Relaxed point defects in Si2NaN3 (Cmc21)

Each is one defect in a periodic cell, named by the atoms that it adds and removes. Nearby atoms may have rearranged, and its site needn't be the most stable one. Unless it was free, the lattice is the bulk crystal's, which may come from another functional.

P in place of one Si atom (N36Na12PSi23, charge -1), loosely relaxed in r2SCAN:
72
Lattice="-9.453 0 0 -4.7265 8.2335 0 0 0 -9.7496" pbc="T T T"
P -8.227 3.816 -9.469
N -2.628 2.07 -8.094
N -7.436 4.693 -8.094
N -11.493 4.793 -8.093
N -12.075 7.534 -8.073
N -6.814 7.54 -8.116
N -6.672 1.98 -8.025
Na -4.656 0.838 -7.492
N -9.431 1.174 -7.49
N -4.721 4.028 -7.542
Na -4.725 6.449 -7.493
N -9.437 6.705 -7.547
Si -1.609 0.819 -7.355
Si -3.11 3.6 -7.352
Si -7.826 6.275 -7.414
Si -7.8 0.824 -7.317
Na -9.573 3.526 -7.292
Si -6.319 3.555 -7.317
Si -11.045 6.325 -7.34
N -2.083 0.692 -5.672
N -2.642 3.442 -5.658
N -7.348 6.151 -5.701
N -7.36 0.679 -5.622
N -6.789 3.42 -5.629
N -11.516 6.175 -5.646
N -4.716 1.505 -5.111
N -9.449 4.238 -5.084
N -4.724 6.997 -5.118
Na -9.411 7.328 -5.054
Na -9.44 1.799 -5.011
Na -4.731 4.606 -5.017
Si -6.328 1.897 -4.881
Si -3.105 1.908 -4.912
Si -11.064 4.652 -4.889
Si -7.826 4.65 -4.904
Si -12.563 7.385 -4.895
Si -6.348 7.391 -4.929
N -6.829 7.598 -3.274
N -6.793 2.066 -3.194
N -2.65 2.098 -3.223
N -11.547 4.819 -3.211
N -7.375 4.816 -3.226
N -12.116 7.554 -3.207
N -9.445 1.256 -2.671
N -9.453 6.748 -2.722
Na -4.706 0.889 -2.585
Na -9.446 3.679 -2.622
N -4.754 4.008 -2.642
Na -4.783 6.427 -2.554
Si -7.831 0.851 -2.456
Si -1.62 0.868 -2.488
Si -3.137 3.618 -2.457
Si -11.055 6.353 -2.473
Si -6.378 3.621 -2.434
Si -7.819 6.352 -2.435
N -7.246 6.277 -0.88
N -7.345 0.68 -0.772
N -2.05 0.759 -0.793
N -2.688 3.475 -0.765
N -11.556 6.201 -0.791
N -6.854 3.396 -0.743
N -9.46 4.566 -0.438
N -4.698 1.482 -0.247
N -4.7 7.095 -0.194
Na -9.349 7.159 -0.188
Na -9.478 1.574 -0.126
Si -11.094 4.689 -0.057
Na -4.941 4.704 -0.147
Si -6.352 7.405 -0.086
Si -6.307 1.857 -0.012
Si -3.098 1.924 -0.043
Si -12.54 7.404 -0.019

P in place of one Si atom (N36Na12PSi23, charge -3), loosely relaxed in r2SCAN:
72
Lattice="-9.453 0 0 -4.7265 8.2335 0 0 0 -9.7496" pbc="T T T"
Si -11.068 4.7 -9.747
P -7.911 5.134 -9.421
N -6.771 2.013 -8.125
N -2.63 2.1 -8.066
N -11.588 4.825 -8.068
N -12.21 7.503 -8.087
N -6.816 7.582 -8.114
N -9.428 1.258 -7.591
N -4.803 3.992 -7.587
Na -4.694 0.937 -7.49
Si -7.986 6.273 -7.48
Na -4.831 6.375 -7.485
Si -7.823 0.83 -7.377
Si -1.587 0.858 -7.353
Na -9.663 3.57 -7.442
N -9.586 6.886 -7.444
Si -6.43 3.536 -7.271
Si -3.187 3.615 -7.339
Si -11.136 6.358 -7.312
N -7.744 4.589 -7.077
N -7.335 0.623 -5.689
N -1.945 0.785 -5.643
N -2.72 3.449 -5.638
N -11.59 6.126 -5.626
N -7.457 6.376 -5.594
N -6.597 3.29 -5.521
Si -7.793 4.645 -5.213
N -4.627 1.337 -5.099
N -9.47 4.196 -5.054
N -4.741 7.009 -5.121
Na -9.499 7.25 -5.065
Na -9.322 1.859 -5.008
Na -4.749 4.627 -5.018
Si -6.234 1.774 -4.899
Si -3.068 1.891 -4.9
Si -11.061 4.612 -4.891
Si -12.581 7.364 -4.907
Si -6.357 7.45 -4.908
N -6.712 1.918 -3.262
N -7.304 4.797 -3.341
N -2.594 2.08 -3.206
N -11.508 4.791 -3.195
N -12.129 7.501 -3.214
N -6.76 7.616 -3.204
N -9.382 1.289 -2.674
N -4.688 3.96 -2.741
N -9.444 6.7 -2.722
Na -4.632 0.867 -2.582
Si -6.327 3.521 -2.559
Na -9.309 3.753 -2.574
Si -7.794 6.305 -2.57
Na -4.772 6.346 -2.615
Si -7.781 0.822 -2.46
Si -1.54 0.889 -2.457
Si -3.092 3.599 -2.462
Si -11.051 6.319 -2.48
N -6.751 3.194 -0.994
N -7.377 6.324 -0.9
N -7.335 0.6 -0.777
N -1.945 0.795 -0.755
N -2.63 3.466 -0.758
N -11.537 6.18 -0.791
N -4.744 6.958 -0.277
N -4.647 1.426 -0.207
Na -9.212 2.05 -0.186
Na -4.997 4.555 -0.196
Si -6.291 1.879 -0.106
N -9.414 4.421 -0.143
Na -9.455 7.292 -0.129
Si -6.337 7.45 -0.063
Si -3.063 1.922 -0.018
Si -12.593 7.356 -0.041

P in place of one Si atom (N36Na12PSi23, charge -2, atomic moments summing to 0.6 μB), loosely relaxed in r2SCAN:
72
Lattice="-9.453 0 0 -4.7265 8.2335 0 0 0 -9.7496" pbc="T T T"
P -7.969 5.092 -9.583
N -6.764 2.018 -8.087
N -2.633 2.077 -8.076
N -11.567 4.808 -8.084
N -12.181 7.508 -8.08
N -6.817 7.537 -8.118
N -9.431 1.237 -7.599
N -4.782 3.984 -7.583
Na -4.694 0.907 -7.482
Na -9.611 3.578 -7.453
Na -4.797 6.373 -7.472
N -9.541 6.821 -7.505
Si -7.822 0.827 -7.356
Si -1.59 0.839 -7.36
Si -7.93 6.263 -7.418
Si -3.165 3.598 -7.342
Si -11.113 6.34 -7.327
Si -6.372 3.504 -7.203
N -7.663 4.592 -7.112
N -7.342 0.637 -5.66
N -1.957 0.77 -5.655
N -2.708 3.443 -5.645
N -11.567 6.136 -5.637
N -7.463 6.37 -5.587
N -6.586 3.291 -5.478
Si -7.778 4.637 -5.207
N -4.637 1.338 -5.078
N -9.455 4.2 -5.085
N -4.737 6.998 -5.121
Na -9.5 7.255 -5.067
Na -9.347 1.853 -5.012
Na -4.723 4.62 -4.996
Si -3.07 1.885 -4.903
Si -11.05 4.613 -4.905
Si -12.578 7.365 -4.905
Si -6.349 7.447 -4.911
Si -6.24 1.775 -4.845
N -7.32 4.801 -3.332
N -6.717 1.949 -3.192
N -2.602 2.081 -3.211
N -11.514 4.795 -3.21
N -12.133 7.514 -3.208
N -6.768 7.611 -3.216
N -9.402 1.285 -2.663
N -4.7 3.97 -2.7
N -9.456 6.717 -2.726
Na -4.638 0.877 -2.577
Na -9.341 3.727 -2.631
Si -7.815 6.316 -2.606
Na -4.769 6.36 -2.617
Si -1.56 0.882 -2.463
Si -6.342 3.562 -2.513
Si -3.096 3.599 -2.468
Si -11.061 6.325 -2.486
Si -7.802 0.825 -2.446
N -6.789 3.327 -0.89
N -7.384 6.297 -0.925
N -7.359 0.647 -0.756
N -1.994 0.764 -0.764
N -2.625 3.456 -0.767
N -11.544 6.194 -0.792
N -4.742 6.964 -0.273
N -4.681 1.479 -0.222
Na -9.3 2.009 -0.191
N -9.437 4.411 -0.241
Na -4.865 4.553 -0.194
Na -9.478 7.349 -0.157
Si -6.317 1.923 -0.065
Si -6.34 7.432 -0.067
Si -3.083 1.921 -0.023
Si -11.088 4.7 -0.022
Si -12.592 7.379 -0.031

P in place of one Si atom (N36Na12PSi23, atomic moments summing to 0.5 μB), loosely relaxed in r2SCAN:
72
Lattice="-9.453 0 0 -4.7265 8.2335 0 0 0 -9.7496" pbc="T T T"
P -7.914 4.471 -9.729
N -6.778 2.073 -8.077
N -2.643 2.058 -8.092
N -11.483 4.796 -8.104
N -12.112 7.554 -8.091
N -6.802 7.573 -8.069
N -7.292 4.886 -8.046
N -9.444 1.263 -7.55
N -4.696 3.995 -7.554
Na -4.718 0.912 -7.477
Na -9.394 3.658 -7.48
Na -4.743 6.391 -7.468
N -9.445 6.746 -7.55
Si -3.086 3.59 -7.352
Si -11.058 6.343 -7.354
Si -7.83 0.859 -7.344
Si -1.602 0.856 -7.335
Si -6.313 3.612 -7.335
Si -7.827 6.37 -7.318
N -7.372 0.693 -5.653
N -2.632 3.431 -5.657
N -11.527 6.176 -5.662
N -2.058 0.689 -5.634
N -6.777 3.447 -5.644
N -7.398 6.203 -5.619
N -4.717 1.505 -5.116
N -9.443 4.247 -5.122
Na -4.696 4.597 -5.055
N -4.725 6.994 -5.104
Na -9.446 1.84 -5.042
Na -9.458 7.341 -5.02
Si -6.331 1.904 -4.911
Si -3.102 1.901 -4.907
Si -11.057 4.649 -4.913
Si -7.831 4.656 -4.908
Si -12.561 7.393 -4.911
Si -6.34 7.387 -4.877
N -2.647 2.043 -3.211
N -6.802 2.054 -3.221
N -11.521 4.802 -3.219
N -7.383 4.792 -3.216
N -6.796 7.512 -3.172
N -12.098 7.556 -3.218
N -9.464 1.234 -2.664
Na -9.454 3.623 -2.674
N -4.712 3.99 -2.711
N -9.45 6.742 -2.656
Na -4.727 0.898 -2.6
Na -4.706 6.385 -2.602
Si -7.843 0.849 -2.466
Si -1.623 0.819 -2.453
Si -6.324 3.592 -2.505
Si -3.104 3.58 -2.484
Si -11.067 6.336 -2.47
Si -7.852 6.289 -2.429
N -2.117 0.637 -0.77
N -7.405 0.705 -0.764
N -6.784 3.448 -0.815
N -2.645 3.421 -0.785
N -11.574 6.195 -0.79
N -7.413 6.048 -0.701
N -9.481 4.372 -0.442
N -4.739 1.512 -0.242
Na -9.483 1.883 -0.164
Na -4.745 4.586 -0.174
N -4.754 6.978 -0.23
Na -9.461 7.319 -0.165
Si -11.093 4.673 -0.069
Si -6.353 1.909 -0.027
Si -3.121 1.89 -0.031
Si -6.372 7.339 -0.004
Si -12.598 7.402 -0.029

P in place of one Si atom (N72Na24PSi47, charge +1), relaxed in r2SCAN:
144
Lattice="-9.453 5.489 -4.8748 9.453 5.489 -4.8748 0 -10.978 -4.8748" pbc="T T T"
N -2.077 -0.683 -12.965
N 2.086 -0.687 -12.966
Na 0.004 -1.849 -12.351
N 0.006 1.239 -12.431
Na 0.013 3.625 -12.32
Si -3.11 -1.897 -12.218
Si 3.12 -1.903 -12.215
Si -1.609 0.844 -12.219
Si 1.616 0.835 -12.215
N -2.644 -2.055 -10.528
N 2.658 -2.059 -10.521
N -2.067 0.689 -10.526
N 2.078 0.687 -10.525
N -2.652 3.432 -10.526
N 2.645 3.436 -10.546
N 4.741 -3.966 -9.991
N -4.74 -3.946 -10
N 0.007 -1.245 -9.987
N -4.724 1.486 -9.996
N 4.731 1.501 -9.999
N 0.002 4.25 -9.993
N 0.004 9.738 -9.983
Na 0.002 -3.639 -9.925
Na -4.694 -0.904 -9.915
Na 4.74 -0.906 -9.914
Na 0.007 1.847 -9.911
Na 0.004 7.341 -9.914
Si -6.353 -3.588 -9.767
Si -3.113 -3.579 -9.786
Si 3.122 -3.588 -9.78
Si 6.359 -3.586 -9.782
Si -1.606 -0.843 -9.782
Si 1.62 -0.845 -9.781
Si -3.107 1.899 -9.783
Si 3.116 1.901 -9.789
Si -1.613 4.647 -9.782
Si 1.614 4.647 -9.785
N -7.385 -0.685 -8.168
N -2.065 -6.169 -8.091
N 2.061 -6.176 -8.089
N -6.804 -3.43 -8.086
N -2.664 -3.429 -8.087
N 2.667 -3.448 -8.074
N 6.81 -3.429 -8.089
N -2.071 -0.684 -8.091
N 2.081 -0.692 -8.087
N 7.412 -0.695 -8.091
N -6.793 2.056 -8.09
N -2.65 2.059 -8.091
N 2.657 2.058 -8.096
N 6.798 2.056 -8.091
N -2.071 4.806 -8.091
N 2.078 4.805 -8.095
N 2.655 7.547 -8.096
N -2.655 7.551 -8.09
N -4.728 -1.487 -7.564
N 0.006 1.24 -7.55
N -4.722 3.989 -7.558
N 4.727 3.989 -7.556
Na -0.009 -7.342 -7.511
N -4.715 -6.991 -7.531
N 4.722 -6.978 -7.527
Na -4.728 -4.6 -7.476
Na 4.753 -4.582 -7.49
N 0.001 -4.232 -7.541
Na 0.004 -1.829 -7.478
N 4.736 -1.501 -7.548
Na -4.708 0.91 -7.468
Na 4.721 0.9 -7.473
Na 0.003 3.639 -7.48
Na -4.723 6.387 -7.478
Na 4.733 6.387 -7.479
N 0.002 6.734 -7.55
Si 3.109 -7.37 -7.354
Si -1.617 -4.636 -7.353
Si 1.604 -4.649 -7.36
Si -6.327 -1.913 -7.353
Si -7.847 0.868 -7.355
Si -3.096 -7.385 -7.346
Si -3.111 -1.891 -7.346
Si 3.12 -1.904 -7.343
Si 6.351 -1.902 -7.344
Si -1.609 0.847 -7.344
Si 1.621 0.843 -7.345
Si 7.838 0.851 -7.344
Si -6.334 3.596 -7.343
Si -3.107 3.592 -7.347
Si 3.114 3.589 -7.349
Si 6.34 3.591 -7.345
Si -1.614 6.338 -7.347
Si 1.618 6.336 -7.347
N -2.587 -7.546 -5.655
N -2.655 -2.053 -5.653
N 2.645 -2.08 -5.651
N -7.372 0.68 -5.678
N -2.073 0.695 -5.652
N 7.384 0.69 -5.655
N -6.795 3.437 -5.653
N -2.655 3.437 -5.651
N 2.655 3.432 -5.651
N 6.801 3.435 -5.653
N -2.082 6.181 -5.654
N 2.085 6.177 -5.652
N 7.382 6.174 -5.654
N 2.61 -7.488 -5.618
N 2.055 -4.856 -5.62
N -2.048 -4.796 -5.648
N 2.086 0.687 -5.649
N -7.387 6.194 -5.648
N 0.086 -6.685 -5.105
Na -0.004 -3.597 -5.051
N 0.001 -1.231 -5.113
N -4.724 1.506 -5.115
N 4.729 1.505 -5.106
Na 0.002 1.85 -5.05
N -0.001 4.254 -5.121
Na -0.019 -9.149 -5.041
Na -4.727 -0.89 -5.044
Na 4.73 -0.89 -5.047
Na -4.721 4.6 -5.042
Na 4.732 4.599 -5.049
Si -1.593 -6.313 -4.902
P 1.625 -6.32 -4.909
Si -3.11 -3.584 -4.908
Si 3.129 -3.589 -4.894
Si -1.615 -0.835 -4.91
Si 1.615 -0.842 -4.908
Si -6.336 1.902 -4.914
Si -3.11 1.906 -4.906
Si 3.117 1.905 -4.901
Si 6.343 1.905 -4.909
Si -7.836 4.648 -4.907
Si 1.614 4.646 -4.918
Si 7.84 4.644 -4.908
Si -1.615 4.651 -4.914
N -2.074 -0.687 -3.216
N 2.078 -0.686 -3.214
N -2.647 2.062 -3.213
N 2.654 2.069 -3.197
N -0.001 -4.242 -2.699
N 0.001 1.25 -2.675
Na -0.005 -1.837 -2.597
Si -1.613 0.844 -2.473
Si 1.612 0.846 -2.472

P in place of one Si atom (N36Na12PSi23, atomic moments summing to 0.5 μB), loosely relaxed in HSE06:
72
Lattice="-9.453 0 0 -4.7265 8.2335 0 0 0 -9.7496" pbc="T T T"
P -7.91 4.474 -9.726
N -6.781 2.075 -8.078
N -2.64 2.058 -8.096
N -11.484 4.796 -8.111
N -7.294 4.878 -8.057
N -12.106 7.553 -8.093
N -6.805 7.571 -8.076
N -4.695 3.987 -7.55
Na -4.719 0.904 -7.47
N -9.444 1.251 -7.547
Na -9.4 3.647 -7.467
Na -4.741 6.387 -7.464
N -9.444 6.731 -7.548
Si -3.084 3.589 -7.355
Si -11.059 6.339 -7.354
Si -7.828 0.856 -7.346
Si -1.604 0.853 -7.338
Si -6.312 3.609 -7.333
Si -7.824 6.364 -7.323
N -7.37 0.691 -5.656
N -2.631 3.428 -5.66
N -11.53 6.176 -5.664
N -2.064 0.688 -5.64
N -6.785 3.444 -5.646
N -7.39 6.199 -5.626
N -4.719 1.513 -5.112
N -9.445 4.256 -5.119
N -4.725 7.003 -5.102
Na -9.448 1.842 -5.035
Na -4.697 4.6 -5.046
Na -9.456 7.343 -5.018
Si -6.334 1.905 -4.911
Si -3.103 1.902 -4.908
Si -11.06 4.65 -4.916
Si -7.832 4.657 -4.911
Si -12.561 7.395 -4.911
Si -6.341 7.39 -4.881
N -2.644 2.046 -3.214
N -6.806 2.056 -3.222
N -11.524 4.804 -3.224
N -7.379 4.794 -3.22
N -6.8 7.514 -3.178
N -12.094 7.553 -3.22
N -9.463 1.226 -2.661
Na -9.456 3.62 -2.664
N -4.71 3.982 -2.703
N -9.45 6.734 -2.656
Na -4.727 0.895 -2.595
Na -4.708 6.384 -2.593
Si -7.842 0.845 -2.47
Si -1.623 0.818 -2.456
Si -6.324 3.593 -2.507
Si -3.101 3.58 -2.483
Si -11.067 6.333 -2.469
Si -7.85 6.288 -2.428
N -2.119 0.638 -0.774
N -7.401 0.706 -0.769
N -2.639 3.418 -0.787
N -6.793 3.452 -0.818
N -11.578 6.197 -0.789
N -7.408 6.05 -0.706
N -9.475 4.391 -0.433
N -4.741 1.525 -0.241
Na -9.481 1.886 -0.155
Na -4.744 4.593 -0.165
N -4.752 6.99 -0.227
Na -9.457 7.324 -0.159
Si -11.092 4.676 -0.074
Si -6.355 1.913 -0.029
Si -3.12 1.891 -0.033
Si -6.373 7.341 -0.01
Si -12.596 7.408 -0.029

P in place of one Si atom (N36Na12PSi23, charge -1), relaxed in HSE06:
72
Lattice="-9.453 0 0 -4.7265 8.2335 0 0 0 -9.7496" pbc="T T T"
P -8.216 3.807 -9.459
N -2.626 2.07 -8.095
N -7.436 4.697 -8.101
N -11.495 4.792 -8.094
N -12.07 7.534 -8.075
N -6.815 7.541 -8.118
N -6.683 1.984 -8.035
Na -4.661 0.839 -7.485
N -9.432 1.162 -7.484
N -4.724 4.018 -7.547
Na -4.726 6.439 -7.482
N -9.44 6.702 -7.54
Si -1.612 0.817 -7.354
Si -3.112 3.598 -7.357
Si -7.828 6.276 -7.417
Si -7.8 0.822 -7.32
Na -9.572 3.519 -7.284
Si -6.325 3.556 -7.324
Si -11.046 6.322 -7.338
N -2.088 0.693 -5.674
N -2.642 3.442 -5.663
N -7.35 6.151 -5.707
N -7.359 0.679 -5.625
N -6.796 3.417 -5.637
N -11.524 6.175 -5.647
N -4.717 1.516 -5.109
N -9.454 4.246 -5.082
N -4.726 7.007 -5.114
Na -9.439 1.803 -5.003
Na -4.735 4.611 -5.017
Na -9.412 7.334 -5.044
Si -6.33 1.9 -4.885
Si -3.105 1.911 -4.912
Si -11.068 4.654 -4.891
Si -7.829 4.65 -4.913
Si -12.564 7.388 -4.894
Si -6.352 7.393 -4.934
N -6.836 7.597 -3.281
N -6.796 2.069 -3.199
N -2.645 2.097 -3.224
N -11.549 4.82 -3.213
N -7.377 4.818 -3.238
N -12.113 7.552 -3.208
N -9.444 1.246 -2.666
N -9.449 6.738 -2.715
Na -4.708 0.885 -2.581
Na -9.444 3.676 -2.61
N -4.753 3.998 -2.642
Si -7.828 0.85 -2.459
Si -1.621 0.862 -2.488
Si -3.135 3.615 -2.459
Si -11.054 6.351 -2.474
Na -4.791 6.423 -2.541
Si -6.381 3.625 -2.441
Si -7.814 6.348 -2.435
N -7.239 6.272 -0.885
N -7.339 0.675 -0.776
N -2.047 0.762 -0.791
N -6.861 3.397 -0.753
N -2.67 3.473 -0.771
N -11.554 6.197 -0.792
N -9.447 4.572 -0.417
N -4.698 1.5 -0.248
N -4.699 7.106 -0.185
Na -9.337 7.161 -0.182
Na -9.473 1.574 -0.113
Si -11.087 4.69 -0.055
Na -4.941 4.708 -0.149
Si -6.354 7.406 -0.088
Si -6.31 1.864 -0.019
Si -3.095 1.928 -0.044
Si -12.536 7.403 -0.02

P in place of one Si atom (N36Na12PSi23, charge -2, atomic moments summing to 0.5 μB), relaxed in HSE06:
72
Lattice="-9.453 0 0 -4.7265 8.2335 0 0 0 -9.7496" pbc="T T T"
P -7.976 5.102 -9.573
N -6.761 2.012 -8.09
N -2.628 2.074 -8.079
N -11.567 4.805 -8.09
N -12.179 7.501 -8.086
N -6.823 7.535 -8.122
N -9.428 1.224 -7.598
N -4.776 3.972 -7.579
Na -4.694 0.895 -7.471
Na -9.594 3.573 -7.454
Na -4.801 6.363 -7.464
N -9.542 6.809 -7.504
Si -7.818 0.82 -7.361
Si -1.589 0.834 -7.362
Si -7.93 6.269 -7.409
Si -3.159 3.593 -7.343
Si -11.115 6.335 -7.327
Si -6.367 3.496 -7.206
N -7.64 4.603 -7.117
N -7.339 0.635 -5.665
N -1.964 0.767 -5.658
N -2.7 3.441 -5.648
N -11.574 6.133 -5.64
N -7.462 6.37 -5.587
N -6.592 3.291 -5.486
Si -7.777 4.64 -5.217
N -4.638 1.351 -5.078
N -9.454 4.211 -5.089
N -4.739 7.007 -5.117
Na -9.498 7.261 -5.059
Na -9.347 1.857 -5.008
Na -4.721 4.626 -4.989
Si -3.068 1.888 -4.903
Si -11.05 4.615 -4.904
Si -12.578 7.367 -4.906
Si -6.352 7.448 -4.909
Si -6.243 1.776 -4.847
N -7.321 4.8 -3.335
N -6.722 1.951 -3.197
N -2.596 2.081 -3.213
N -11.515 4.796 -3.21
N -12.129 7.517 -3.211
N -6.77 7.611 -3.212
N -9.399 1.275 -2.66
N -4.7 3.958 -2.703
N -9.456 6.711 -2.718
Na -4.64 0.876 -2.574
Na -9.337 3.725 -2.625
Si -7.815 6.312 -2.609
Na -4.768 6.351 -2.609
Si -1.559 0.882 -2.462
Si -6.344 3.56 -2.512
Si -3.096 3.595 -2.471
Si -11.063 6.325 -2.487
Si -7.798 0.825 -2.445
N -6.778 3.324 -0.89
N -7.402 6.295 -0.919
N -7.356 0.646 -0.755
N -1.996 0.765 -0.765
N -2.625 3.456 -0.769
N -11.555 6.194 -0.795
N -4.752 6.97 -0.271
N -4.679 1.482 -0.214
Na -9.296 2.023 -0.187
N -9.438 4.436 -0.249
Na -4.867 4.552 -0.19
Na -9.497 7.372 -0.152
Si -6.314 1.926 -0.07
Si -6.349 7.435 -0.069
Si -3.082 1.923 -0.024
Si -11.092 4.704 -0.029
Si -12.599 7.381 -0.036

P in place of one Si atom (N36Na12PSi23, charge -3), relaxed in HSE06:
72
Lattice="-9.453 0 0 -4.7265 8.2335 0 0 0 -9.7496" pbc="T T T"
P -7.897 5.123 -9.431
N -6.769 2.008 -8.125
N -2.624 2.102 -8.069
N -11.59 4.826 -8.074
N -12.209 7.498 -8.091
N -6.821 7.58 -8.119
N -9.428 1.247 -7.589
N -4.802 3.981 -7.584
Na -4.691 0.927 -7.481
Si -7.984 6.274 -7.478
Na -4.835 6.37 -7.475
Si -7.822 0.824 -7.379
Si -1.587 0.853 -7.357
Na -9.648 3.57 -7.441
N -9.585 6.875 -7.438
Si -6.423 3.524 -7.265
Si -3.184 3.613 -7.341
Si -11.138 6.354 -7.312
N -7.721 4.596 -7.08
N -7.333 0.619 -5.692
N -1.95 0.783 -5.648
N -2.716 3.45 -5.643
N -11.596 6.123 -5.628
N -7.457 6.374 -5.596
N -6.601 3.289 -5.524
Si -7.793 4.649 -5.222
N -4.627 1.349 -5.097
N -9.469 4.209 -5.056
N -4.744 7.018 -5.116
Na -9.496 7.253 -5.056
Na -9.321 1.866 -5.003
Na -4.75 4.633 -5.017
Si -6.237 1.773 -4.899
Si -3.064 1.894 -4.902
Si -11.062 4.613 -4.89
Si -12.582 7.365 -4.907
Si -6.361 7.451 -4.908
N -6.714 1.92 -3.264
N -7.307 4.796 -3.343
N -2.589 2.08 -3.209
N -11.511 4.793 -3.195
N -12.126 7.504 -3.216
N -6.764 7.617 -3.205
N -9.379 1.278 -2.669
N -4.687 3.951 -2.746
N -9.446 6.692 -2.717
Na -4.634 0.863 -2.576
Si -6.327 3.521 -2.562
Na -9.308 3.747 -2.567
Si -7.796 6.303 -2.574
Na -4.773 6.339 -2.608
Si -7.777 0.822 -2.458
Si -1.539 0.888 -2.459
Si -3.091 3.595 -2.464
Si -11.055 6.32 -2.48
N -6.74 3.189 -0.996
N -7.394 6.327 -0.898
N -7.335 0.6 -0.774
N -1.947 0.798 -0.759
N -2.628 3.467 -0.76
N -11.549 6.179 -0.793
N -4.754 6.967 -0.275
N -4.643 1.428 -0.2
Na -9.209 2.067 -0.178
Na -5 4.557 -0.193
Si -6.285 1.878 -0.106
N -9.412 4.442 -0.148
Na -9.468 7.306 -0.124
Si -6.347 7.454 -0.067
Si -3.061 1.925 -0.019
Si -11.069 4.703 -0.004
Si -12.601 7.357 -0.044
